Relaxed point defects in AlP (F-43m)

Each is one defect in a periodic cell, named by the atoms that it adds and removes. Nearby atoms may have rearranged, and its site needn't be the most stable one. Unless it was free, the lattice is the bulk crystal's, which may come from another functional.

One interstitial O atom (Al27OP27, charge -2), loosely relaxed in r2SCAN:
55
Lattice="-8.2192 0 8.2192 0 8.2192 8.2192 -8.2192 8.2192 0" pbc="T T T"
Al -2.737 2.737 0.031
Al -5.485 5.483 0.033
Al -2.734 0.03 2.737
Al -0.029 2.734 2.741
Al -8.187 5.482 2.735
Al -2.74 5.478 2.742
Al -5.483 8.188 2.74
P -4.108 4.104 4.112
P -6.854 6.854 4.117
P -9.583 9.584 4.118
Al -5.484 0.031 5.487
Al -8.191 2.736 5.483
Al -5.477 5.477 5.481
Al -0.032 5.482 5.489
Al -8.221 8.21 5.547
Al -2.738 8.189 5.483
Al -10.955 10.952 5.488
P -9.655 6.78 6.782
P -6.795 9.639 6.799
P -6.852 4.116 6.853
P -4.115 6.856 6.856
P -12.322 9.583 6.86
P -9.581 12.322 6.861
Al -8.22 0.005 8.22
Al -5.481 2.735 8.191
Al -8.219 5.541 8.222
Al -2.733 5.482 8.19
Al -10.892 8.208 8.219
Al -5.544 8.209 8.228
Al -8.219 10.887 8.223
P -12.324 12.331 9.455
P -9.587 4.114 9.59
P -12.325 6.856 9.587
P -15.065 9.594 9.593
P -9.644 9.639 9.646
P -4.114 9.585 9.584
P -6.856 12.323 9.583
P -9.588 15.072 9.589
P -6.78 6.776 9.663
Al -8.215 8.21 10.896
Al -5.482 10.953 10.958
Al -11.184 11.186 11.185
Al -13.461 13.463 11.197
P -9.585 6.855 12.326
P -12.331 9.459 12.33
P -6.856 9.585 12.326
P -15.203 12.332 12.334
O -12.328 12.323 12.332
P -9.455 12.333 12.326
P -12.329 15.207 12.331
Al -13.478 11.183 13.478
Al -11.198 13.463 13.463
P -9.594 9.595 15.065
P -15.07 15.072 15.072
P -12.334 12.331 15.205

One interstitial O atom (Al27OP27, charge -1, atomic moments summing to 0.5 μB), loosely relaxed in r2SCAN:
55
Lattice="-8.2192 0 8.2192 0 8.2192 8.2192 -8.2192 8.2192 0" pbc="T T T"
Al -2.732 2.726 0.035
Al -5.486 5.494 0.028
Al -8.219 8.218 0.002
Al -2.734 0.03 2.737
Al -5.477 2.736 2.744
Al -0.033 2.725 2.734
Al -8.193 5.494 2.736
Al -2.739 5.477 2.741
Al -5.498 8.184 2.724
P -4.108 4.111 4.111
P -6.852 6.851 4.12
P -9.591 9.587 4.115
Al -5.484 0.03 5.488
Al -8.186 2.726 5.489
Al -5.478 5.474 5.483
Al -0.025 5.492 5.488
Al -8.245 8.198 5.52
Al -2.721 8.183 5.501
Al -10.961 10.956 5.481
P -9.656 6.755 6.781
P -6.837 9.591 6.839
P -9.593 12.338 6.848
P -6.85 4.11 6.851
P -4.117 6.852 6.856
P -12.324 9.585 6.852
Al -5.487 2.726 8.187
Al -8.219 5.519 8.223
Al -2.734 5.492 8.195
Al -10.916 8.196 8.194
Al -8.218 10.972 8.222
Al -5.522 8.196 8.251
P -12.327 12.324 9.447
P -9.591 4.109 9.592
P -12.322 6.853 9.587
P -15.069 9.591 9.589
P -9.601 9.59 9.604
P -4.114 9.586 9.591
P -6.845 12.339 9.596
P -9.59 15.073 9.591
P -6.778 6.753 9.663
Al -8.191 8.195 10.922
Al -11.213 11.24 11.214
Al -13.472 13.482 11.189
P -9.585 6.852 12.324
P -12.329 9.438 12.331
P -6.849 9.586 12.327
P -15.211 12.324 12.331
P -9.447 12.325 12.329
O -12.328 12.35 12.332
P -12.329 15.209 12.331
Al -13.447 11.239 13.447
Al -11.186 13.484 13.474
P -9.589 9.591 15.071
P -15.068 15.073 15.07
P -12.331 12.324 15.214

One interstitial O atom (Al64OP64), loosely relaxed in r2SCAN:
129
Lattice="-10.9589 0 10.9589 0 10.9589 10.9589 -10.9589 10.9589 0" pbc="T T T"
Al -2.728 2.73 0.027
Al -10.951 8.226 2.728
Al -2.726 0.029 2.751
Al -5.488 2.74 2.753
Al -2.794 5.515 2.764
Al -5.461 8.179 2.75
Al -0.258 2.92 2.97
P -4.149 4.129 4.136
P -6.874 6.855 4.118
P -9.593 9.62 4.087
P -12.468 12.361 4.251
Al -5.515 5.493 5.501
Al -0.026 5.494 5.505
Al -8.243 8.237 5.476
Al -2.76 8.226 5.495
Al -10.975 10.985 5.472
Al -5.491 10.958 5.485
Al -8.243 13.685 5.471
Al -2.84 2.77 5.575
P -9.6 6.85 6.841
P -12.325 9.583 6.835
P -6.873 4.109 6.865
P -4.13 6.857 6.864
P -6.865 9.594 6.854
P -15.119 12.309 6.894
P -9.604 12.332 6.856
P -12.358 15.086 6.879
Al -5.499 2.737 8.233
Al -8.238 5.488 8.226
Al -2.764 5.492 8.245
Al -10.969 8.212 8.214
Al -5.494 8.226 8.232
Al -0.016 8.162 8.18
Al -13.694 10.945 8.21
Al -8.235 10.958 8.225
Al -2.738 10.959 8.237
Al -10.977 13.7 8.224
Al -5.484 13.685 8.221
Al -8.218 16.408 8.208
P -9.602 4.113 9.601
P -12.33 6.838 9.584
P -6.863 6.852 9.599
P -15.055 9.566 9.571
P -9.605 9.584 9.591
P -4.116 9.594 9.602
P -17.795 12.285 9.569
P -12.342 12.323 9.59
P -6.859 12.323 9.595
P -15.088 15.067 9.603
P -9.596 15.061 9.59
P -12.34 17.809 9.605
Al -8.156 2.753 10.896
Al -16.413 10.93 10.944
Al -8.198 19.12 10.931
Al -10.97 5.484 10.978
Al -5.484 5.491 10.971
Al -13.698 8.203 10.954
Al -8.232 8.221 10.966
Al -10.97 10.954 10.962
Al -5.487 10.958 10.971
Al -13.709 13.693 10.961
Al -8.228 13.69 10.964
Al -10.963 16.432 10.96
Al -5.471 16.406 10.953
Al -13.69 19.197 10.977
P -20.302 12.053 12.075
P -12.399 4.185 12.348
P -15.081 6.842 12.316
P -9.604 6.857 12.338
P -17.734 9.495 12.283
P -12.342 9.582 12.328
P -6.857 9.585 12.338
P -15.076 12.316 12.324
P -9.599 12.321 12.332
P -4.116 12.332 12.34
P -17.817 15.075 12.334
P -12.332 15.06 12.328
P -6.855 15.06 12.332
P -15.061 17.814 12.333
P -9.588 17.801 12.324
P -12.302 20.581 12.325
O -21.435 12.634 13.036
Al -8.239 5.482 13.7
Al -10.977 8.219 13.71
Al -19.054 10.842 13.662
Al -13.71 10.948 13.702
Al -8.227 10.954 13.705
Al -16.447 13.686 13.692
Al -10.967 13.689 13.702
Al -13.699 16.43 13.698
Al -8.225 16.431 13.7
Al -16.437 19.173 13.701
P -12.352 6.859 15.085
P -15.083 9.586 15.074
P -9.594 9.581 15.075
P -17.821 12.316 15.056
P -12.335 12.316 15.07
P -6.855 12.322 15.075
P -20.566 15.111 15.108
P -15.07 15.052 15.061
P -9.594 15.059 15.069
P -17.807 17.796 15.062
P -12.32 17.806 15.055
P -15.055 20.543 15.055
Al -10.966 10.947 16.445
Al -13.703 13.685 16.44
Al -8.226 13.691 16.444
Al -16.439 16.42 16.432
Al -10.965 16.429 16.435
Al -19.178 19.161 16.43
Al -13.694 19.166 16.428
Al -16.432 21.904 16.425
P -12.339 9.585 17.817
P -15.07 12.318 17.815
P -9.589 12.315 17.812
P -17.81 15.043 17.794
P -12.325 15.05 17.809
P -20.542 17.784 17.797
P -15.061 17.788 17.796
P -17.791 20.523 17.785
Al -19.165 21.884 19.145
Al -10.955 13.683 19.186
Al -13.697 16.419 19.175
Al -16.428 19.154 19.164
P -20.505 20.432 20.447
P -15.055 15.04 20.546
P -17.786 17.763 20.524
P -12.307 12.315 20.57
Al -21.861 21.782 21.779
